Relaxed point defects in Ba3Y2O6 (I4/mmm)

Each is one defect in a periodic cell, named by the atoms that it adds and removes. Nearby atoms may have rearranged, and its site needn't be the most stable one. Unless it was free, the lattice is the bulk crystal's, which may come from another functional.

N in place of one O atom (Ba15NO29Y10, charge +2, atomic moments summing to 0.7 μB), loosely relaxed in r2SCAN:
55
Lattice="8.748 -4.374 0 -4.374 -8.748 0 -2.187 -2.187 -10.7375" pbc="T T T"
N 3.081 -13.134 -10.725
Ba 2.158 -10.595 -10.695
Ba 2.173 -6.548 -10.721
O -2.237 -8.769 -9.066
O 4.528 -6.468 -9.081
O -4.438 -11.015 -8.968
O 0.058 -10.962 -8.981
O -0.001 -6.569 -9.036
O -2.244 -4.518 -9.045
O 2.153 -8.641 -8.852
O 4.178 -10.946 -8.718
Y -4.356 -8.777 -8.71
Y -0.056 -8.717 -8.56
Y -0.097 -13.107 -8.539
Y 4.355 -8.701 -8.542
Y -0.08 -4.447 -8.458
O 2.179 -4.394 -8.314
Ba -2.297 -10.796 -6.814
Ba 2.065 -6.682 -6.753
Ba 6.581 -6.629 -6.757
Ba 2.227 -10.851 -6.71
Ba -2.32 -6.558 -6.702
O 0.718 -13.072 -6.614
O -4.38 -8.966 -6.571
O -0.142 -8.615 -6.451
O 4.354 -8.56 -6.471
O -0.43 -4.563 -6.383
O -1.955 -11.114 -4.308
O 6.388 -6.578 -4.277
O 2.398 -6.318 -4.277
O -2.857 -6.577 -4.166
O 2.156 -10.734 -4.146
Ba 4.46 -4.413 -4.087
Ba -4.389 -8.779 -3.985
Ba 4.39 -8.67 -3.954
Ba 0.011 -8.861 -3.9
Ba 0.013 -4.375 -3.889
Y 2.229 -6.506 -2.194
Y 6.558 -6.545 -2.209
Y 2.241 -2.26 -2.21
Y -2.209 -6.568 -2.11
O -0.022 -6.605 -2.057
Y 2.176 -10.902 -2.047
O 0.031 -2.28 -1.967
O -2.2 -8.802 -1.927
O 6.735 -4.332 -1.916
O -2.249 -4.364 -1.838
O 2.252 -8.697 -1.708
O 4.404 -6.421 -1.656
O 0.057 -10.911 -1.598
O 2.16 -4.385 -1.616
O 4.378 -10.925 -1.032
Ba -0.042 -8.689 -0.063
Ba 0.028 -0.372 -0.061
Ba -0.019 -4.397 -0.02

Sr in place of one Y atom (Ba15O30SrY9, charge -1), loosely relaxed in r2SCAN:
55
Lattice="8.748 -4.374 0 -4.374 -8.748 0 -2.187 -2.187 -10.7375" pbc="T T T"
Ba -6.516 -10.94 -10.697
O 4.399 -10.922 -9.196
O -0.012 -6.566 -9.063
O 2.191 -4.377 -9.112
O 2.169 -13.126 -8.952
O 0.014 -10.935 -9.011
O 2.209 -8.76 -9.024
O -2.184 -8.756 -8.868
O -4.369 -10.918 -8.7
O -2.172 -4.353 -8.691
Y -0.039 -13.11 -8.574
Y 0.02 -8.76 -8.613
Y -4.37 -8.69 -8.588
O 4.354 -6.588 -8.638
Y 4.367 -8.801 -8.512
Y 0.036 -4.395 -8.547
Ba 6.571 -6.513 -6.94
Ba -2.167 -10.946 -6.825
Ba 2.17 -10.915 -6.79
Ba -2.214 -6.599 -6.823
Ba 2.157 -6.561 -6.806
O 0.12 -8.798 -6.518
O -4.424 -8.395 -6.507
O 0.315 -4.496 -6.455
O 4.144 -4.235 -6.466
O 4.323 -9.129 -6.417
O 6.66 -6.381 -4.387
O 1.929 -11.201 -4.28
O -2.405 -10.491 -4.328
O 2.28 -6.998 -4.322
O -1.746 -6.605 -4.327
Ba -4.495 -8.774 -4.003
Ba 0.012 -8.758 -4.004
Ba 4.404 -8.706 -3.859
Ba 4.443 -4.418 -3.924
Ba -0.11 -4.301 -3.928
O 2.125 -4.361 -2.321
Y 2.154 -10.939 -2.179
O 4.387 -10.947 -2.173
Y -2.141 -6.621 -2.239
Y 2.143 -6.588 -2.245
Y 2.17 -2.125 -2.24
Sr 6.586 -6.506 -2.027
O -2.19 -4.495 -1.859
O -0.053 -10.957 -1.819
O 2.174 -8.784 -1.729
O 4.225 -6.531 -1.686
O -2.18 -8.728 -1.555
O 0.023 -6.564 -1.636
O 6.599 -4.192 -1.359
O 0.157 -2.19 -1.434
Ba 0.015 -8.75 -0.015
Ba 4.369 -8.726 -0.046
Ba 0 -4.4 -0.03
Ba 4.361 -4.378 -0.007

Sr in place of one Y atom (Ba15O30SrY9, charge +1), loosely relaxed in r2SCAN:
55
Lattice="8.748 -4.374 0 -4.374 -8.748 0 -2.187 -2.187 -10.7375" pbc="T T T"
Ba 2.208 -15.266 -10.684
Ba 2.26 -11.095 -10.676
Ba -2.174 -10.91 -10.701
Ba -2.118 -6.679 -10.683
Ba 2.184 -6.308 -10.575
O 2.264 -8.719 -9.447
O -2.221 -4.421 -9.248
O -4.34 -10.936 -9.056
O 0.025 -10.945 -9.084
O 2.211 -13.159 -9.003
O 4.405 -10.996 -8.798
O -2.12 -8.745 -8.724
O 0.025 -6.534 -8.726
O 4.406 -6.541 -8.692
Y 0.122 -8.768 -8.634
Y 4.367 -8.767 -8.644
O 2.154 -4.354 -8.597
Y 0.022 -13.088 -8.498
Y -4.368 -8.817 -8.456
Y -0.092 -4.304 -8.476
Ba -2.175 -6.507 -6.856
Ba 2.25 -10.969 -6.752
Ba -2.078 -10.88 -6.816
Ba 2.229 -6.671 -6.773
Ba 6.41 -6.482 -6.676
O 0.413 -8.909 -6.549
O 4.207 -8.822 -6.526
O 0.235 -12.898 -6.433
O -4.555 -9.019 -6.365
O -0.632 -4.198 -6.433
O 1.584 -6.372 -4.352
O -1.724 -10.804 -4.291
O 2.284 -11.072 -4.172
O -2.183 -6.622 -4.23
O 5.59 -6.582 -4.084
Ba 4.415 -9.077 -3.957
Ba 0.045 -8.732 -3.975
Ba -0.159 -4.46 -3.936
Ba 4.479 -4.05 -3.92
Ba -4.292 -8.679 -3.832
O 4.464 -6.583 -3.085
O 0.058 -2.215 -2.467
Y 2.189 -6.512 -2.344
Y 2.231 -2.194 -2.21
Y 2.237 -10.885 -2.059
Y -2.112 -6.64 -2.091
O 2.446 -8.644 -1.921
O 4.439 -10.994 -1.776
Sr 6.571 -6.558 -1.831
O -2.202 -8.804 -1.705
O 0.111 -6.628 -1.67
O 2.361 -4.41 -1.659
O 0.057 -10.79 -1.636
O -2.114 -4.532 -1.531
O 6.502 -4.23 -1.424

Sr in place of one Y atom (Ba15O30SrY9, atomic moments summing to 0.9 μB), relaxed in r2SCAN:
55
Lattice="8.748 -4.374 0 -4.374 -8.748 0 -2.187 -2.187 -10.7375" pbc="T T T"
Ba -2.252 -10.929 -10.73
Ba -2.182 -6.595 -10.696
Ba 2.156 -10.931 -10.648
O 0.02 -6.565 -9.178
O 4.387 -6.574 -9.199
O 2.227 -4.368 -9.112
O 2.172 -13.106 -8.986
O -2.195 -8.781 -8.97
O 2.17 -8.755 -9.034
O -4.391 -10.943 -8.92
O 4.378 -10.905 -8.859
O -2.167 -4.394 -8.66
O 0.009 -10.951 -8.558
Y -4.386 -8.728 -8.588
Y -0.013 -8.727 -8.565
Y 4.374 -8.71 -8.583
Y 0.042 -4.409 -8.607
Y -0.008 -13.175 -8.535
Ba -2.247 -10.956 -6.86
Ba 2.27 -10.903 -6.839
Ba -2.214 -6.569 -6.824
Ba 2.178 -6.59 -6.77
Ba 6.56 -6.568 -6.828
O -4.416 -8.632 -6.485
O 4.203 -8.612 -6.491
O -0.105 -8.398 -6.499
O 0.365 -4.449 -6.528
O 4.394 -4.737 -6.427
O 7.02 -6.674 -4.366
O -2.298 -10.782 -4.315
O 2.105 -10.567 -4.298
O 2.067 -6.869 -4.256
O -2.188 -6.19 -4.309
Ba -4.433 -8.921 -3.96
Ba 0.011 -8.742 -4.012
Ba 4.333 -8.717 -3.977
Ba -0.002 -4.363 -4.031
Ba 4.4 -4.44 -3.848
Y 2.153 -10.826 -2.198
Y -2.2 -6.581 -2.228
Y 2.122 -6.597 -2.173
Y 2.204 -2.186 -2.197
Sr 6.647 -6.64 -2.056
O 4.294 -6.556 -1.956
O 2.22 -4.402 -2.048
O 6.593 -4.245 -2.007
O -0.007 -10.935 -1.798
O 4.349 -10.928 -1.825
O -2.181 -8.733 -1.824
O -0.047 -6.55 -1.751
O 2.169 -8.721 -1.469
O -2.254 -4.578 -1.414
O 0.19 -2.202 -1.397
Ba -4.339 -8.722 0
Ba 4.387 -4.38 -0.045

Ca in place of one Y atom (Ba15CaO30Y9, charge -1), loosely relaxed in r2SCAN:
55
Lattice="8.748 -4.374 0 -4.374 -8.748 0 -2.187 -2.187 -10.7375" pbc="T T T"
Ba -2.201 -10.934 -10.709
O 0.011 -6.553 -9.275
O 2.178 -13.122 -9.129
O 4.397 -10.918 -9.084
O 4.372 -6.583 -9.032
O -2.164 -4.359 -8.98
O 2.208 -8.752 -8.93
O 2.212 -4.355 -8.92
O -2.212 -8.764 -8.8
O -4.369 -10.933 -8.616
O 0.01 -10.92 -8.62
Y 4.4 -8.761 -8.57
Y 0.012 -8.692 -8.606
Y 0.016 -4.416 -8.569
Y 0.02 -13.147 -8.544
Y -4.421 -8.701 -8.539
Ba -2.179 -10.914 -6.903
Ba 2.208 -10.875 -6.795
Ba 2.182 -6.568 -6.756
Ba 6.511 -6.569 -6.84
Ba -2.165 -6.549 -6.776
O 4.501 -8.832 -6.462
O 0.04 -8.397 -6.531
O 0.071 -4.685 -6.468
O -4.619 -8.452 -6.45
O 4.468 -4.638 -6.444
O -2.26 -10.445 -4.353
O 1.786 -10.889 -4.29
O 2.287 -7.049 -4.27
O 6.627 -6.637 -4.306
O -1.946 -6.542 -4.254
Ba -0.016 -8.709 -4.025
Ba -4.454 -8.824 -3.897
Ba 4.498 -8.655 -3.883
Ba 4.527 -4.465 -3.85
Ba -0.159 -4.314 -3.878
O 2.191 -4.37 -2.367
Y 2.209 -2.148 -2.265
Y 2.138 -10.869 -2.197
Y -2.174 -6.596 -2.159
Y 2.18 -6.591 -2.21
O 4.356 -10.919 -2.062
Ca 6.585 -6.564 -2.08
O -2.205 -4.445 -1.764
O 6.584 -4.288 -1.83
O 0.023 -6.554 -1.667
O 4.316 -6.54 -1.737
O 0.092 -2.2 -1.727
O -0.035 -10.934 -1.635
O -2.177 -8.739 -1.551
O 2.162 -8.748 -1.508
Ba 4.405 -8.709 -0.029
Ba 4.441 -4.382 -0.032
Ba 8.713 -4.404 -0.045
Ba -0.04 -4.347 -0.044

Ca in place of one Y atom (Ba15CaO30Y9, charge +1), loosely relaxed in r2SCAN:
55
Lattice="8.748 -4.374 0 -4.374 -8.748 0 -2.187 -2.187 -10.7375" pbc="T T T"
Ba 2.192 -15.293 -10.706
Ba 2.254 -11.062 -10.69
Ba -2.165 -10.904 -10.704
Ba -2.143 -6.626 -10.704
Ba 2.215 -6.361 -10.59
O 2.238 -8.724 -9.38
O -2.214 -4.413 -9.174
O -4.346 -10.936 -9.076
O 0.025 -10.941 -9.074
O 2.208 -13.153 -9.032
O 4.397 -10.991 -8.826
O 4.404 -6.539 -8.761
O -2.139 -8.744 -8.722
O 0.021 -6.529 -8.732
Y 0.095 -8.763 -8.618
Y 4.358 -8.765 -8.64
O 2.166 -4.355 -8.619
Y 0.029 -13.086 -8.505
Y -4.381 -8.815 -8.462
Y -0.072 -4.301 -8.466
Ba -2.181 -6.501 -6.864
Ba -2.115 -10.878 -6.81
Ba 2.223 -6.671 -6.78
Ba 2.236 -10.959 -6.746
Ba 6.406 -6.498 -6.688
O 0.383 -8.901 -6.528
O 4.224 -8.79 -6.522
O 0.264 -12.942 -6.433
O -4.55 -9.029 -6.364
O -0.571 -4.178 -6.412
O -1.77 -10.828 -4.28
O 1.622 -6.387 -4.338
O 2.267 -11.055 -4.168
O -2.181 -6.601 -4.225
Ba 0.031 -8.733 -3.956
O 5.606 -6.591 -4.049
Ba 4.405 -9.053 -3.941
Ba -0.114 -4.447 -3.915
Ba 4.469 -4.093 -3.907
Ba -4.291 -8.695 -3.815
O 4.527 -6.593 -2.987
Y 2.187 -6.518 -2.322
O 0.05 -2.218 -2.333
Y 2.241 -2.195 -2.196
Y 2.235 -10.918 -2.057
Y -2.119 -6.601 -2.093
Ca 6.621 -6.563 -1.982
O 2.413 -8.662 -1.912
O 4.434 -10.995 -1.766
O -2.18 -8.784 -1.749
O 0.099 -6.59 -1.661
O 2.361 -4.413 -1.653
O 0.062 -10.82 -1.613
O -2.142 -4.432 -1.627
O 6.506 -4.342 -1.567

Ca in place of one Y atom (Ba15CaO30Y9, atomic moments summing to 0.8 μB), loosely relaxed in r2SCAN:
55
Lattice="8.748 -4.374 0 -4.374 -8.748 0 -2.187 -2.187 -10.7375" pbc="T T T"
Ba -2.196 -10.927 -10.683
Ba 2.2 -10.897 -10.706
Ba 2.244 -6.559 -10.733
Ba -2.228 -6.546 -10.735
Ba -2.191 -2.224 -10.718
O 0.007 -6.55 -9.255
O 2.18 -13.122 -9.119
O 4.387 -10.918 -9.045
O 4.378 -6.582 -9.018
O -2.211 -8.754 -8.865
O 2.201 -8.748 -8.937
O -2.165 -4.37 -8.945
O 2.213 -4.359 -8.941
O -4.369 -10.936 -8.748
O 0.011 -10.922 -8.722
Y 0.019 -13.147 -8.56
Y 4.394 -8.757 -8.564
Y -4.413 -8.708 -8.553
Y 0.005 -8.697 -8.606
Y 0.02 -4.409 -8.571
Ba -2.176 -10.928 -6.871
Ba 2.211 -10.889 -6.779
Ba -2.175 -6.555 -6.77
Ba 2.183 -6.572 -6.753
Ba 6.537 -6.55 -6.817
O 4.45 -8.825 -6.461
O -4.589 -8.536 -6.459
O 0.017 -8.455 -6.535
O 0.096 -4.6 -6.47
O 4.43 -4.574 -6.456
O 1.842 -10.871 -4.276
O -2.252 -10.537 -4.336
O 2.283 -6.972 -4.263
O -2.016 -6.554 -4.252
O 6.64 -6.631 -4.3
Ba -0.012 -8.704 -4.046
Ba -4.451 -8.848 -3.927
Ba 4.493 -8.635 -3.918
Ba 4.515 -4.445 -3.897
Ba -0.142 -4.315 -3.921
O 2.199 -4.37 -2.263
Y 2.128 -10.852 -2.188
Y -2.172 -6.615 -2.162
Y 2.184 -6.581 -2.201
Y 2.21 -2.159 -2.243
Ca 6.588 -6.565 -2.074
O 4.35 -10.931 -1.987
O 6.618 -4.28 -1.823
O -0.022 -10.941 -1.662
O 0.01 -6.536 -1.716
O 4.34 -6.513 -1.746
O -2.241 -4.457 -1.75
O 0.08 -2.225 -1.718
O -2.179 -8.749 -1.602
O 2.179 -8.734 -1.551

Mg in place of one Y atom (Ba15MgO30Y9, charge -1), relaxed in r2SCAN:
55
Lattice="8.748 -4.374 0 -4.374 -8.748 0 -2.187 -2.187 -10.7375" pbc="T T T"
Ba -2.203 -10.935 -10.715
O 0.01 -6.556 -9.266
O 2.183 -13.114 -9.149
O 4.369 -6.575 -9.066
O 4.396 -10.922 -9.047
O -2.165 -4.362 -9.04
O 2.2 -8.755 -8.923
O 2.213 -4.355 -8.886
O -2.212 -8.767 -8.839
O -4.364 -10.943 -8.677
Y 0.034 -13.147 -8.558
O 0.003 -10.916 -8.598
Y -4.423 -8.72 -8.552
Y 0.003 -8.686 -8.58
Y 4.403 -8.749 -8.588
Y 0.009 -4.418 -8.585
Ba -2.192 -10.923 -6.885
Ba 2.205 -10.914 -6.784
Ba 2.176 -6.558 -6.76
Ba 6.53 -6.569 -6.771
Ba -2.164 -6.544 -6.762
O 4.532 -8.768 -6.48
O -4.626 -8.532 -6.457
O 0.026 -8.382 -6.502
O 0.006 -4.634 -6.475
O 4.498 -4.643 -6.46
O 1.868 -10.842 -4.258
O -2.237 -10.561 -4.312
O 2.289 -6.927 -4.247
O 6.605 -6.628 -4.22
O -2.047 -6.547 -4.23
Ba -0.013 -8.705 -3.978
Ba -4.48 -8.856 -3.876
Ba 4.514 -8.624 -3.872
Ba 4.549 -4.515 -3.853
Ba -0.161 -4.292 -3.851
Y 2.149 -10.92 -2.168
Y 2.225 -6.592 -2.174
Mg 6.583 -6.57 -2.214
Y 2.169 -2.158 -2.217
Y -2.185 -6.546 -2.14
O 2.199 -4.373 -2.139
O 4.356 -10.921 -1.927
O 6.574 -4.425 -1.931
O -0.057 -2.189 -1.866
O 4.465 -6.554 -1.843
O -2.185 -4.311 -1.847
O 0.027 -6.551 -1.713
O -0.034 -10.94 -1.643
O -2.188 -8.73 -1.589
O 2.185 -8.758 -1.518
Ba 4.44 -4.417 -0.055
Ba 8.681 -4.416 -0.071
Ba -0.048 -4.314 -0.064
Ba 4.45 -8.692 -0.048

Mg in place of one Y atom (Ba15MgO30Y9, charge +1), loosely relaxed in r2SCAN:
55
Lattice="8.748 -4.374 0 -4.374 -8.748 0 -2.187 -2.187 -10.7375" pbc="T T T"
Ba -2.229 -10.984 -10.694
Ba 6.531 -6.604 -10.735
Ba -2.254 -6.469 -10.713
Ba 2.229 -6.523 -10.688
Ba 2.076 -11.037 -10.545
O -2.2 -8.733 -9.207
O 4.378 -6.554 -9.077
O -0.05 -6.53 -9.147
O -4.393 -10.958 -8.987
O 4.345 -10.937 -8.963
O 2.117 -8.747 -9.026
O 2.181 -4.378 -9.028
O -2.214 -4.381 -8.908
O 2.179 -13.131 -8.777
O -0.033 -10.923 -8.679
Y -4.356 -8.769 -8.592
Y -0.059 -8.677 -8.581
Y 4.327 -8.725 -8.62
Y -0.01 -4.4 -8.569
Y -0.029 -13.151 -8.506
Ba -2.25 -10.963 -6.795
Ba 2.206 -10.844 -6.826
Ba -2.255 -6.577 -6.787
Ba 6.492 -6.556 -6.816
Ba 2.187 -6.553 -6.69
O -4.097 -8.766 -6.507
O 4.244 -8.685 -6.517
O -0.097 -8.452 -6.468
O 0.145 -4.424 -6.459
O 4.312 -4.632 -6.425
O 2.08 -10.707 -4.255
O -2.572 -6.526 -4.263
O 6.845 -6.498 -4.29
O -2.084 -10.882 -4.232
O 2.588 -6.609 -4.152
Ba -0.088 -8.869 -3.956
Ba -4.353 -8.788 -3.981
Ba 4.343 -8.713 -3.943
Ba 4.421 -4.437 -3.907
Ba -0.162 -4.154 -3.947
Mg 6.879 -6.289 -2.342
Y -2.33 -6.577 -2.193
Y 1.964 -6.553 -2.173
Y 2.165 -10.927 -2.147
O -0.14 -6.33 -2.122
Y 2.204 -2.221 -2.127
O 6.495 -4.408 -1.971
O 6.346 -8.565 -1.889
O -2.179 -8.724 -1.835
O 2.384 -4.464 -1.791
O 0.003 -2.207 -1.801
O 0.008 -10.895 -1.707
O 5.402 -7.39 -1.683
O 4.31 -10.93 -1.575
O 2.188 -8.655 -1.601

Mg in place of one Y atom (Ba15MgO30Y9, atomic moments summing to 0.9 μB), relaxed in r2SCAN:
55
Lattice="8.748 -4.374 0 -4.374 -8.748 0 -2.187 -2.187 -10.7375" pbc="T T T"
Ba -2.209 -10.931 -10.704
Ba 2.231 -10.89 -10.715
O 0.003 -6.554 -9.227
O 2.18 -13.111 -9.136
O 4.378 -6.572 -9.086
O 4.387 -10.928 -9.011
O 2.189 -8.753 -8.958
O -2.169 -4.373 -8.996
O -2.206 -8.763 -8.866
O 2.219 -4.355 -8.937
O -4.372 -10.944 -8.825
O 0.01 -10.919 -8.592
Y -4.414 -8.733 -8.561
Y 0 -8.692 -8.559
Y 4.392 -8.74 -8.597
Y 0.019 -4.409 -8.591
Y 0.027 -13.149 -8.549
Ba -2.215 -10.938 -6.879
Ba 2.231 -10.92 -6.787
Ba 6.539 -6.568 -6.771
Ba -2.15 -6.531 -6.777
Ba 2.192 -6.561 -6.746
O 4.452 -8.742 -6.488
O -4.614 -8.627 -6.463
O 0.004 -8.366 -6.488
O 4.469 -4.68 -6.453
O 0.048 -4.531 -6.48
O 1.883 -10.864 -4.257
O -2.249 -10.636 -4.311
O 2.274 -6.892 -4.225
O 6.62 -6.632 -4.218
O -2.04 -6.462 -4.238
Ba -0.004 -8.712 -3.982
Ba -4.475 -8.889 -3.901
Ba 4.501 -8.617 -3.91
Ba 4.538 -4.486 -3.887
Ba -0.144 -4.305 -3.895
Y 2.151 -10.912 -2.167
Y -2.186 -6.555 -2.153
Y 2.211 -6.585 -2.157
Mg 6.589 -6.568 -2.217
Y 2.182 -2.169 -2.216
O 2.212 -4.377 -2.061
O 4.359 -10.92 -1.92
O 6.58 -4.446 -1.923
O 4.5 -6.548 -1.847
O -2.202 -4.283 -1.813
O -0.075 -2.206 -1.844
O -0.023 -10.948 -1.671
O -2.194 -8.737 -1.667
O 0.012 -6.53 -1.717
O 2.2 -8.747 -1.545
Ba 4.426 -4.392 -0.004
Ba 8.72 -4.414 -0.008
Ba -0.033 -4.339 -0.004

Co in place of one Y atom (Ba15CoO30Y9, atomic moments summing to 3.9 μB), loosely relaxed in r2SCAN:
55
Lattice="8.748 -4.374 0 -4.374 -8.748 0 -2.187 -2.187 -10.7375" pbc="T T T"
Ba -2.186 -10.934 -10.719
O 2.194 -13.12 -9.168
O -2.192 -4.388 -9.102
O -4.371 -10.953 -9.016
O 2.195 -8.741 -8.992
O -0.005 -6.552 -9.039
O 4.369 -6.552 -9.036
O 0.008 -10.93 -8.851
O 4.375 -10.945 -8.891
O -2.207 -8.759 -8.915
O 2.204 -4.372 -8.745
Y -4.414 -8.773 -8.571
Y 0.003 -8.726 -8.579
Y 4.392 -8.74 -8.591
Y -0.019 -4.381 -8.579
Y 0.049 -13.128 -8.547
Ba 2.161 -10.952 -6.794
Ba -2.25 -10.923 -6.83
Ba 2.213 -6.627 -6.791
Ba -2.145 -6.533 -6.818
Ba 6.566 -6.582 -6.733
O -4.514 -8.891 -6.46
O 0.062 -8.582 -6.475
O 4.439 -8.624 -6.478
O 4.688 -4.441 -6.452
O -0.205 -4.341 -6.468
O 1.952 -10.799 -4.268
O -2.051 -6.551 -4.287
O -2.238 -10.881 -4.245
O 2.378 -6.614 -4.223
O 6.554 -6.616 -4.133
Ba -4.478 -8.885 -3.853
Ba -0.016 -8.762 -3.938
Ba 4.485 -8.636 -3.867
Ba 4.522 -4.477 -3.877
Ba -0.168 -4.309 -3.87
Y 2.173 -10.917 -2.184
Y -2.192 -6.579 -2.195
Co 6.562 -6.57 -2.183
Y 2.22 -6.559 -2.14
Y 2.166 -2.212 -2.149
O 6.56 -4.416 -2.001
O 4.364 -10.939 -1.926
O -2.185 -4.347 -1.901
O -0.279 -2.211 -1.89
O -2.247 -8.784 -1.766
O 0.038 -6.6 -1.797
O 4.675 -6.547 -1.829
O -0.039 -10.925 -1.682
O 2.255 -8.721 -1.659
O 2.182 -4.387 -1.716
Ba 4.447 -8.727 -0.019
Ba -0.064 -4.369 -0.015
Ba 4.431 -4.394 -0.005
Ba 8.691 -4.397 -0.041

Co in place of one Y atom (Ba15CoO30Y9, charge +2, atomic moments summing to 3.7 μB), loosely relaxed in r2SCAN:
55
Lattice="8.748 -4.374 0 -4.374 -8.748 0 -2.187 -2.187 -10.7375" pbc="T T T"
Ba -2.166 -10.936 -10.713
Ba 2.231 -10.92 -10.666
Ba -2.215 -6.561 -10.652
Ba 2.188 -6.568 -10.651
Ba 6.546 -6.575 -10.709
O -4.377 -10.943 -9.201
O 0.029 -10.932 -9.123
O -2.176 -8.753 -9.053
O 4.39 -6.527 -9.081
O -2.191 -4.383 -9.063
O 2.221 -13.117 -8.978
O 2.177 -8.73 -8.99
O 2.193 -4.375 -8.922
O 4.378 -10.943 -8.802
O -0.016 -6.559 -8.778
Y 0.031 -13.102 -8.597
Y 4.372 -8.714 -8.591
Y -0.005 -4.344 -8.572
Y -4.35 -8.799 -8.548
Y -0.011 -8.767 -8.526
Ba 2.14 -10.947 -6.782
Ba 6.562 -6.556 -6.778
Ba 2.288 -6.53 -6.789
Ba -2.186 -6.441 -6.812
Ba -2.19 -10.947 -6.723
O 4.409 -8.513 -6.485
O 4.467 -4.4 -6.485
O -0.203 -4.207 -6.476
O -4.325 -9.071 -6.448
O 0 -9.039 -6.419
O -2.265 -6.252 -4.25
O 2.25 -11.127 -4.208
O 2.29 -6.431 -4.212
O 2.172 -2.481 -4.185
O 6.539 -6.56 -4.09
Ba -4.485 -8.847 -3.912
Ba 0.028 -8.807 -3.878
Ba 4.456 -8.632 -3.909
Ba 4.421 -4.408 -3.917
Ba -0.096 -4.308 -3.923
Y -2.216 -6.584 -2.197
Co 6.552 -6.548 -2.188
Y 2.226 -10.932 -2.137
O -2.238 -8.763 -2.095
Y 2.165 -6.524 -2.139
Y 2.186 -2.243 -2.136
O -0.337 -2.186 -1.954
O 2.239 -8.742 -1.932
O 6.552 -8.362 -1.873
O -0.019 -6.521 -1.868
O 4.715 -6.533 -1.907
O 6.57 -4.721 -1.919
O 0.007 -10.977 -1.818
O 4.386 -10.923 -1.661
O 2.17 -4.387 -1.528

Co in place of one Y atom (Ba15CoO30Y9, charge -2, atomic moments summing to 2.3 μB), loosely relaxed in r2SCAN:
55
Lattice="8.748 -4.374 0 -4.374 -8.748 0 -2.187 -2.187 -10.7375" pbc="T T T"
O -4.386 -10.939 -9.17
O 0.013 -10.927 -9.155
O -2.164 -8.733 -9.116
O 2.181 -4.406 -9.122
O 4.355 -10.965 -8.895
O 2.148 -8.709 -8.912
O 4.41 -6.524 -8.909
O -2.16 -4.412 -8.93
O 2.202 -13.104 -8.657
Y 4.367 -8.741 -8.69
Y -0.002 -13.071 -8.593
Y -4.337 -8.798 -8.577
Y 0.029 -4.365 -8.566
Y -0.029 -8.776 -8.504
O -0.017 -6.57 -8.422
Ba 6.561 -6.605 -6.923
Ba 2.245 -10.887 -6.811
Ba -2.317 -6.541 -6.82
Ba 2.298 -6.535 -6.828
Ba -2.188 -10.994 -6.682
O -4.094 -8.828 -6.482
O 4.367 -8.723 -6.537
O 4.133 -4.33 -6.497
O -0.01 -3.99 -6.494
O 0.008 -9.149 -6.407
O 6.504 -6.517 -4.389
O 2.292 -11.248 -4.309
O 2.327 -6.505 -4.287
O -2.158 -6.285 -4.307
O 1.98 -2.327 -4.205
Ba -4.603 -9.056 -3.893
Ba -0.01 -8.767 -3.853
Ba 4.602 -8.44 -3.893
Ba 4.601 -4.554 -3.92
Ba -0.264 -4.13 -3.888
Y 2.262 -10.961 -2.227
Y -2.23 -6.537 -2.221
Y 2.184 -6.509 -2.191
Y 2.176 -2.248 -2.138
O 0.038 -10.931 -1.963
O -2.186 -8.766 -1.962
O 2.186 -8.733 -1.971
O -0.029 -6.564 -1.858
O 4.387 -6.544 -1.831
Co 6.548 -6.549 -1.778
O 6.579 -4.399 -1.799
O -2.2 -4.334 -1.821
O -0.043 -2.208 -1.813
O 4.388 -10.927 -1.575
O 2.191 -4.383 -1.476
Ba 4.434 -8.642 -0.063
Ba 4.51 -4.453 -0.075
Ba 8.687 -4.473 -0.072
Ba -0.11 -4.333 -0.052
Ba 0.014 -8.746 -0.035

Co in place of one Y atom (Ba15CoO30Y9, charge -1, atomic moments summing to 2.9 μB), loosely relaxed in r2SCAN:
55
Lattice="8.748 -4.374 0 -4.374 -8.748 0 -2.187 -2.187 -10.7375" pbc="T T T"
Ba -2.195 -10.921 -10.724
O 2.189 -13.127 -9.205
O 0.004 -6.55 -9.141
O 4.378 -10.948 -8.954
O 2.189 -8.758 -8.958
O 4.366 -6.576 -9.028
O -2.191 -4.381 -9.044
O -4.37 -10.954 -8.946
O -2.213 -8.766 -8.814
O 0 -10.923 -8.739
O 2.213 -4.371 -8.692
Y 0.054 -13.15 -8.563
Y -4.427 -8.756 -8.568
Y 4.384 -8.76 -8.585
Y -0.001 -8.701 -8.575
Y -0.007 -4.395 -8.587
Ba -2.204 -10.945 -6.873
Ba 2.189 -10.975 -6.771
Ba 2.199 -6.598 -6.796
Ba 6.565 -6.602 -6.752
Ba -2.164 -6.538 -6.789
O -4.621 -8.757 -6.459
O 4.45 -8.723 -6.475
O 0.054 -8.443 -6.491
O 4.678 -4.502 -6.473
O -0.157 -4.417 -6.475
O -2.099 -10.757 -4.313
O 1.891 -10.815 -4.253
O 2.316 -6.715 -4.262
O -2.022 -6.477 -4.261
O 6.569 -6.615 -4.206
Ba -0.013 -8.732 -3.974
Ba 4.478 -8.635 -3.88
Ba 4.548 -4.554 -3.88
Ba -0.192 -4.257 -3.855
Ba -4.541 -8.969 -3.828
Y 2.156 -10.924 -2.168
Y -2.196 -6.559 -2.175
Y 2.21 -6.568 -2.171
Y 2.212 -2.197 -2.206
Co 6.509 -6.62 -2.138
O 4.356 -10.938 -1.95
O 6.558 -4.42 -1.952
O 2.216 -4.385 -1.887
O -0.01 -2.204 -1.913
O 4.462 -6.565 -1.834
O -2.202 -4.311 -1.838
O -2.177 -8.745 -1.738
O 0.013 -6.557 -1.707
O -0.003 -10.932 -1.557
O 2.198 -8.742 -1.629
Ba 4.435 -4.445 -0.06
Ba 8.696 -4.444 -0.071
Ba -0.048 -4.3 -0.073
Ba 4.427 -8.707 -0.038
